Relaxed structures: R-3m Sr3P2O8(0001) on Pm-3m SrTiO3(100)

3 cells of Sr3P2O8(0001) on 5 of SrTiO3(100), with [1-210] along [011]; the film is strained by +2.9% and −1.0% in the plane and −0.2% along its normal. The learned potential PET-MAD placed the film on the substrate, for up to three pairs of terminations. DFT then relaxed up to 6 Å on each side of the interface, with the rest of the substrate held and the rest of the film rigid, and the same atoms of each slab alone.

The interface (147 O, 18 P, 52 Sr and 25 Ti atoms), relaxed in r2SCAN+rVV10:
242
Lattice="3.902 3.902 0 -11.7059 7.804 0 0 0 51.2" pbc="T T F"
O -1.954 1.948 6.813
O 1.948 1.948 6.813
O -5.856 5.85 6.813
O -1.954 5.85 6.813
O -5.856 9.752 6.813
Sr -3.898 3.904 7.022
Sr 0.004 3.904 7.022
Sr -11.702 7.806 7.022
Sr -7.8 7.806 7.022
Sr -3.898 7.806 7.022
Ti -1.95 1.952 8.714
Ti 1.952 1.952 8.714
Ti -5.852 5.854 8.714
Ti -1.95 5.854 8.714
Ti -5.852 9.756 8.714
O -0.001 1.949 8.759
O -1.952 3.9 8.758
O 1.95 3.9 8.758
O -7.805 5.851 8.759
O -3.903 5.851 8.759
O -0.001 5.851 8.759
O -9.756 7.802 8.758
O -5.854 7.802 8.758
O -1.952 7.802 8.758
O -7.805 9.753 8.759
O -1.952 1.949 10.725
O 1.95 1.949 10.725
O -5.854 5.851 10.725
O -1.952 5.851 10.725
O -5.854 9.753 10.725
Sr 0.002 0.001 10.767
Sr -3.9 3.903 10.767
Sr 0.002 3.903 10.767
Sr -7.802 7.805 10.767
Sr -3.9 7.805 10.767
Ti -1.951 1.951 12.66
O 0 1.951 12.66
Ti 1.951 1.951 12.66
O -5.853 3.902 12.66
O -1.951 3.902 12.66
O 1.951 3.902 12.66
O -7.804 5.853 12.66
Ti -5.853 5.853 12.66
O -3.902 5.853 12.66
Ti -1.951 5.853 12.66
O 0 5.853 12.66
O -9.755 7.804 12.66
O -5.853 7.804 12.66
O -7.804 9.755 12.66
Ti -5.853 9.755 12.66
Sr 0 0 14.611
O -1.951 1.951 14.611
O 1.951 1.951 14.611
Sr -3.902 3.902 14.611
Sr 0 3.902 14.611
O -5.853 5.853 14.611
O -1.951 5.853 14.611
Sr -7.804 7.804 14.611
Sr -3.902 7.804 14.611
O -5.853 9.755 14.611
Ti -1.951 1.951 16.562
O 0 1.951 16.562
Ti 1.951 1.951 16.562
O -5.853 3.902 16.562
O -1.951 3.902 16.562
O 1.951 3.902 16.562
O -7.804 5.853 16.562
Ti -5.853 5.853 16.562
O -3.902 5.853 16.562
Ti -1.951 5.853 16.562
O 0 5.853 16.562
O -9.755 7.804 16.562
O -5.853 7.804 16.562
O -7.804 9.755 16.562
Ti -5.853 9.755 16.562
Sr 0 0 18.513
O -1.951 1.951 18.513
O 1.951 1.951 18.513
Sr -3.902 3.902 18.513
Sr 0 3.902 18.513
O -5.853 5.853 18.513
O -1.951 5.853 18.513
Sr -7.804 7.804 18.513
Sr -3.902 7.804 18.513
O -5.853 9.755 18.513
O -0.017 1.948 20.425
O -5.861 3.923 20.409
O 1.917 3.91 20.435
O -9.775 7.804 20.431
Ti -9.752 9.702 20.369
O -7.833 9.76 20.404
Ti -1.934 1.92 20.495
O -1.933 3.948 20.543
O -7.813 5.843 20.525
Ti -5.809 5.832 20.471
O -3.894 5.873 20.503
Ti -1.903 5.875 20.462
O -0.006 5.905 20.45
O -5.879 7.786 20.465
Ti -5.844 9.709 20.478
O 1.912 1.975 22.305
O -1.966 1.915 22.422
O -5.982 9.749 22.376
Sr -7.881 11.6 22.353
Sr -0.022 3.897 22.462
Sr -3.761 3.961 22.486
O -5.804 5.767 22.481
O -1.884 6.039 22.499
Sr -7.786 7.698 22.464
Sr -3.814 7.842 22.525
O -9.941 7.75 24.132
O -5.86 7.826 24.13
Ti -9.847 9.546 24.058
O -0.024 1.968 24.187
O -7.987 9.696 24.307
Ti -5.939 9.706 24.318
Ti -1.844 1.752 24.417
O 1.92 3.861 24.354
O -1.833 4.098 24.352
O -7.982 5.898 24.352
Ti -5.698 5.929 24.38
Ti -1.701 5.923 24.394
O 0.143 6.12 24.361
O -3.892 5.891 24.526
O -5.94 4.035 24.611
Sr -3.25 3.93 26.435
O -1.665 1.806 26.506
Sr -3.873 8.555 26.478
O -6.302 9.316 26.489
O -1.187 5.731 26.648
O -6.149 6.764 26.582
Sr -8.875 10.563 26.602
O -8.393 7.946 26.939
O 0.536 0.646 26.98
O 0.397 3.132 27.196
P -6.898 8.005 27.168
P -0.351 1.83 27.419
O -5.515 4.166 27.398
O -3.427 6.347 27.426
P -1.941 6.599 27.687
O -6.568 8.105 28.68
O -2.785 3.623 28.846
Sr -9.917 7.166 28.79
O -0.776 1.594 28.879
Sr 0.51 4.836 28.925
O -7.777 5.28 28.902
O -8.909 10.239 28.886
Sr -5.143 5.942 29.002
O -1.545 6.279 29.113
P -2.672 3.742 30.366
P -3.978 9.007 30.419
P -9.066 10.259 30.398
O -1.243 4.105 30.846
O -4.373 7.573 30.834
O 1.561 3.461 30.854
O -3.696 4.792 30.885
O -8.921 6.107 30.945
O -9.466 8.83 30.86
O -3.037 2.355 30.987
O -6.489 5.443 31.022
O -7.686 10.659 30.981
Sr -0.473 1.594 31.43
Sr -1.774 6.796 31.43
Sr -6.976 8.097 31.43
Sr 0.408 4.617 32.979
Sr -4.795 5.918 32.979
Sr -9.997 7.218 32.979
O 1.165 2.074 33.53
O -1.604 2.72 33.496
O -4.038 3.375 33.53
O 2.947 3.868 33.535
O -2.256 5.168 33.535
O -7.459 6.469 33.535
O -2.905 7.923 33.496
O -5.338 8.578 33.53
O -8.107 9.224 33.496
P -2.623 3.748 34.041
P -3.924 8.951 34.041
P -9.126 10.252 34.041
O 0.37 4.65 35.404
O -4.832 5.95 35.404
O -10.035 7.251 35.404
Sr -0.464 1.592 35.487
Sr -1.765 6.794 35.487
Sr -6.968 8.095 35.487
O -2.599 3.723 35.57
O -3.9 8.926 35.57
O -9.102 10.226 35.57
P 0.393 4.631 36.933
P -4.81 5.931 36.933
P -10.012 7.232 36.933
O 0.021 3.214 37.445
O -5.182 4.515 37.445
O 1.808 5.003 37.443
O -3.394 6.303 37.443
O -8.597 7.604 37.443
O -6.482 9.717 37.445
O -0.623 5.664 37.473
O -5.826 6.964 37.473
O -11.028 8.265 37.473
Sr -2.641 3.761 37.995
Sr -3.942 8.964 37.995
Sr -9.144 10.265 37.995
Sr -0.459 1.582 39.544
Sr -1.76 6.785 39.544
Sr -6.962 8.085 39.544
O -3.104 2.122 40.074
O 1.446 3.578 40.061
O -0.997 4.233 40.059
O -3.757 4.879 40.061
O -6.2 5.534 40.059
O -8.96 6.18 40.061
O -4.404 7.325 40.074
O -9.607 8.625 40.074
O -7.5 10.736 40.059
P 0.417 4.608 40.568
P -4.786 5.909 40.568
P -9.989 7.209 40.568
O -0.557 1.647 41.959
O -1.858 6.85 41.959
O -7.06 8.15 41.959
Sr -2.564 3.719 42.099
O 0.402 4.596 42.102
O -4.8 5.897 42.102
O -10.003 7.197 42.102
Sr -3.865 8.921 42.099
Sr -9.068 10.222 42.099
P -0.465 1.589 43.497
P -1.765 6.792 43.497
P -6.968 8.093 43.497
O 0.963 1.947 43.972
O -4.24 3.247 43.972
O 3.082 4.074 44.003
O -2.12 5.375 44.003
O -7.323 6.675 44.003
O -5.541 8.45 43.972
O -1.455 2.597 44.112
O -2.756 7.8 44.112
O -7.959 9.1 44.112
Sr 0.43 4.601 44.392
Sr -4.773 5.901 44.392
Sr -9.976 7.202 44.392

The strained slab of R-3m Sr3P2O8(0001) alone (72 O, 18 P and 27 Sr atoms), relaxed in r2SCAN+rVV10:
117
Lattice="3.902 3.902 0 -11.7059 7.804 0 0 0 32" pbc="T T F"
Sr -2.657 3.783 7.094
Sr -3.961 8.983 7.094
Sr -9.164 10.282 7.094
O 0.466 0.525 7.367
O -0.838 5.725 7.368
O -6.039 7.027 7.368
O -1.918 1.28 7.53
O -0.065 2.978 7.457
O -5.268 4.278 7.452
O -3.22 6.483 7.535
O -8.422 7.781 7.535
O -6.571 9.481 7.453
P -0.472 1.582 7.985
P -1.772 6.785 7.985
P -6.975 8.085 7.985
O -2.611 3.805 9.383
Sr 0.314 4.64 9.394
Sr -4.894 5.935 9.394
Sr -10.096 7.236 9.394
O -3.909 9.01 9.383
O -9.114 10.308 9.383
O -0.354 1.543 9.521
O -1.649 6.752 9.521
O -6.852 8.052 9.521
P -2.644 3.774 10.917
P -3.944 8.977 10.917
P -9.148 10.276 10.917
O -3.022 2.353 11.396
O 1.519 3.493 11.421
O -1.235 4.154 11.439
O -3.683 4.795 11.421
O -6.439 5.454 11.441
O -8.886 6.095 11.421
O -4.323 7.554 11.394
O -9.527 8.854 11.395
O -7.74 10.655 11.44
Sr -0.475 1.592 11.944
Sr -1.775 6.795 11.944
Sr -6.978 8.096 11.944
Sr 0.406 4.616 13.493
Sr -4.796 5.916 13.493
Sr -9.999 7.217 13.493
O 1.163 2.073 14.043
O -1.606 2.719 14.01
O -4.039 3.373 14.043
O 2.945 3.866 14.048
O -2.258 5.167 14.048
O -7.46 6.468 14.048
O -2.906 7.922 14.01
O -5.34 8.576 14.043
O -8.109 9.222 14.01
P -2.625 3.747 14.555
P -3.925 8.95 14.555
P -9.128 10.25 14.555
O 0.369 4.648 15.917
O -4.834 5.949 15.917
O -10.037 7.25 15.917
Sr -0.466 1.59 16
Sr -1.767 6.793 16
Sr -6.969 8.094 16
O -2.601 3.722 16.084
O -3.902 8.924 16.084
O -9.104 10.225 16.084
P 0.391 4.63 17.447
P -4.811 5.93 17.447
P -10.014 7.231 17.447
O 0.019 3.213 17.958
O -5.184 4.513 17.958
O 1.807 5.001 17.957
O -0.625 5.662 17.987
O -3.396 6.302 17.957
O -5.827 6.963 17.987
O -8.599 7.603 17.957
O -11.03 8.264 17.987
O -6.484 9.716 17.958
Sr -2.643 3.76 18.508
Sr -3.943 8.963 18.508
Sr -9.146 10.263 18.508
Sr -0.461 1.581 20.058
Sr -1.761 6.783 20.058
Sr -6.964 8.084 20.058
O -3.105 2.121 20.588
O 1.444 3.577 20.575
O -0.999 4.232 20.573
O -3.759 4.878 20.575
O -6.202 5.532 20.573
O -8.961 6.178 20.575
O -4.406 7.323 20.588
O -9.609 8.624 20.588
O -7.502 10.735 20.573
P 0.415 4.607 21.082
P -4.788 5.907 21.082
P -9.99 7.208 21.082
O -0.559 1.646 22.472
O -1.859 6.848 22.472
O -7.062 8.149 22.472
Sr -2.566 3.717 22.613
O 0.401 4.595 22.615
O -4.802 5.895 22.615
O -10.005 7.196 22.615
Sr -3.867 8.92 22.613
Sr -9.069 10.221 22.613
P -0.466 1.588 24.011
P -1.767 6.791 24.011
P -6.97 8.091 24.011
O 0.961 1.945 24.485
O -4.242 3.246 24.485
O 3.081 4.073 24.517
O -2.122 5.373 24.517
O -7.325 6.674 24.517
O -5.543 8.449 24.485
O -1.457 2.596 24.625
O -2.758 7.798 24.625
O -7.96 9.099 24.625
Sr 0.428 4.599 24.906
Sr -4.775 5.9 24.906
Sr -9.977 7.201 24.906

The interface (147 O, 18 P, 52 Sr and 25 Ti atoms), relaxed in r2SCAN+rVV10:
242
Lattice="3.902 3.902 0 -11.7059 7.804 0 0 0 51.2" pbc="T T F"
O 0.046 1.98 6.787
O -5.815 3.937 6.781
O -1.913 3.937 6.781
O 1.989 3.937 6.781
O -7.758 5.881 6.787
O -3.856 5.881 6.787
O 0.046 5.881 6.787
O -9.717 7.839 6.781
O -5.815 7.839 6.781
O -7.758 9.783 6.787
Ti -2.012 1.905 6.874
Ti 1.89 1.905 6.874
Ti -5.914 5.806 6.874
Ti -2.012 5.806 6.874
Ti -5.914 9.708 6.874
Sr -3.937 3.886 8.615
Sr -0.035 3.886 8.615
Sr 3.867 3.886 8.615
Sr -7.839 7.787 8.615
Sr -3.937 7.788 8.615
O -1.932 1.957 8.715
O -5.834 5.859 8.715
O -1.932 5.859 8.715
O -9.736 9.761 8.715
O -5.834 9.761 8.715
Ti -1.994 1.948 10.683
Ti 1.908 1.948 10.683
O 0.022 1.952 10.665
O -5.825 3.902 10.666
O -1.923 3.902 10.666
O 1.979 3.903 10.666
Ti -5.896 5.85 10.683
Ti -1.994 5.85 10.683
O -7.782 5.854 10.665
O -3.88 5.854 10.665
O 0.022 5.854 10.665
O -9.727 7.804 10.666
O -5.825 7.805 10.666
O -7.782 9.756 10.665
Ti -5.896 9.752 10.683
Sr 0 0 12.605
O -1.951 1.951 12.605
O 1.951 1.951 12.605
Sr -3.902 3.902 12.605
Sr 0 3.902 12.605
O -5.853 5.853 12.605
O -1.951 5.853 12.605
Sr -7.804 7.804 12.605
Sr -3.902 7.804 12.605
O -5.853 9.755 12.605
Ti -1.951 1.951 14.556
O 0 1.951 14.556
Ti 1.951 1.951 14.556
O -5.853 3.902 14.556
O -1.951 3.902 14.556
O 1.951 3.902 14.556
O -7.804 5.853 14.556
Ti -5.853 5.853 14.556
O -3.902 5.853 14.556
Ti -1.951 5.853 14.556
O 0 5.853 14.556
O -9.755 7.804 14.556
O -5.853 7.804 14.556
O -7.804 9.755 14.556
Ti -5.853 9.755 14.556
Sr 0 0 16.506
O -1.951 1.951 16.506
O 1.951 1.951 16.506
Sr -3.902 3.902 16.506
Sr 0 3.902 16.506
O -5.853 5.853 16.506
O -1.951 5.853 16.506
Sr -7.804 7.804 16.506
Sr -3.902 7.804 16.506
O -5.853 9.755 16.506
Ti -1.951 1.951 18.457
O 0 1.951 18.457
Ti 1.951 1.951 18.457
O -5.853 3.902 18.457
O -1.951 3.902 18.457
O 1.951 3.902 18.457
O -7.804 5.853 18.457
Ti -5.853 5.853 18.457
O -3.902 5.853 18.457
Ti -1.951 5.853 18.457
O 0 5.853 18.457
O -9.755 7.804 18.457
O -5.853 7.804 18.457
O -7.804 9.755 18.457
Ti -5.853 9.755 18.457
Sr -7.806 11.694 20.347
O -2.022 1.934 20.412
O 1.959 1.959 20.377
Sr -3.913 3.88 20.358
Sr -0.019 3.869 20.362
O -1.905 5.844 20.385
O -5.911 5.912 20.405
Sr -7.768 7.835 20.372
Sr -3.861 7.826 20.351
O -5.806 9.726 20.423
O -3.885 5.83 22.119
O -9.906 7.803 22.202
O 1.914 3.83 22.319
Ti -2.012 1.843 22.351
O -0.097 1.918 22.35
O -2.048 3.838 22.425
O -5.864 3.945 22.379
Ti -1.996 5.822 22.418
O -0.079 5.761 22.405
Ti -5.71 5.938 22.379
O -7.79 9.647 22.436
Ti -9.702 9.68 22.418
Ti -5.725 9.863 22.401
O -7.718 6.079 22.466
O -5.638 7.899 22.454
Sr -0.153 3.643 24.081
Sr -3.918 3.758 24.137
Sr 3.824 3.891 24.1
Sr -3.684 8.085 24.151
O -2.107 1.741 24.333
O -5.529 5.942 24.313
O -2.244 5.88 24.278
Sr -7.357 7.963 24.34
O -9.861 9.642 24.262
O -5.769 10.005 24.351
Sr -4.192 6.039 26.53
Sr 1.212 5.024 26.63
Sr -9.563 7.199 26.614
O -0.804 3.047 26.8
O -3.226 3.711 26.845
O 3.468 3.844 26.822
O -6.199 4.177 26.795
O -7.591 9.237 26.784
O -7.015 6.557 26.917
O -4.727 8.544 27.053
O -1.392 5.428 27.23
O 1.733 2.034 27.272
P -1.821 3.989 27.486
P -7.215 5.128 27.467
P -8.532 10.253 27.483
Sr 0.033 1.666 28.944
O 1.233 4.697 28.933
O -4.152 5.938 28.89
Sr -1.034 7.155 28.914
O -9.171 7.331 28.923
Sr -6.487 8.134 28.904
O -1.907 3.642 28.986
O -7.015 5.102 28.993
O -8.142 10.341 28.975
P -4.109 6.043 30.419
P -9.306 7.315 30.444
P 1.094 4.715 30.454
O 0.68 3.301 30.934
O 0.04 5.751 30.895
O -2.689 6.455 30.879
O -5.144 7.075 30.903
O -10.352 8.354 30.904
O -5.81 9.805 30.926
O -1.421 1.196 31.034
O -4.463 4.644 30.993
O -7.913 7.7 31.017
Sr -1.943 3.854 31.457
Sr -7.146 5.155 31.457
Sr -8.446 10.358 31.457
Sr 0.239 1.675 33.006
Sr -1.062 6.878 33.006
Sr -6.264 8.178 33.006
O 2.129 3.68 33.523
O -3.074 4.981 33.523
O -8.276 6.282 33.523
O -2.425 2.226 33.562
O -0.305 4.335 33.557
O -5.507 5.635 33.557
O -3.726 7.429 33.562
O -8.928 8.73 33.562
O -6.808 10.838 33.557
P 1.11 4.708 34.068
P -4.093 6.009 34.068
P -9.295 7.309 34.068
O 0.201 1.708 35.431
O -1.099 6.91 35.431
O -6.302 8.211 35.431
Sr -1.934 3.852 35.514
Sr -7.137 5.153 35.514
Sr -8.437 10.356 35.514
O 1.134 4.683 35.597
O -4.069 5.984 35.597
O -9.272 7.284 35.597
P 0.224 1.689 36.96
P -1.077 6.891 36.96
P -6.28 8.192 36.96
O -0.148 0.272 37.471
O 1.639 2.06 37.47
O -0.792 2.721 37.5
O -3.563 3.361 37.47
O -5.995 4.022 37.5
O -1.449 5.475 37.471
O -6.651 6.775 37.471
O -4.864 8.564 37.47
O -7.295 9.225 37.5
Sr 1.092 4.721 38.021
Sr -4.111 6.022 38.021
Sr -9.313 7.323 38.021
Sr -1.929 3.843 39.571
Sr -7.131 5.143 39.571
Sr -8.432 10.346 39.571
O -1.166 1.291 40.086
O 0.629 3.082 40.101
O -4.573 4.383 40.101
O -0.024 5.839 40.088
O -2.467 6.494 40.086
O -5.227 7.14 40.088
O -7.67 7.794 40.086
O -10.43 8.44 40.088
O -5.874 9.585 40.101
P 0.248 1.666 40.595
P -1.053 6.869 40.595
P -6.256 8.169 40.595
O -2.027 3.908 41.986
O -7.229 5.208 41.986
O -8.53 10.411 41.986
O 0.233 1.654 42.128
Sr 1.169 4.679 42.126
Sr -4.034 5.979 42.126
O -1.067 6.856 42.128
Sr -9.237 7.28 42.126
O -6.27 8.157 42.128
P -1.934 3.85 43.524
P -7.137 5.151 43.524
P -8.438 10.353 43.524
O -2.289 2.433 44.03
O -0.507 4.207 43.999
O -5.71 5.508 43.999
O -3.59 7.635 44.03
O -8.793 8.936 44.03
O -7.011 10.711 43.999
O 2.277 3.557 44.139
O -2.925 4.857 44.139
O -8.128 6.158 44.139
Sr 0.261 1.659 44.419
Sr -1.04 6.861 44.419
Sr -6.243 8.162 44.419
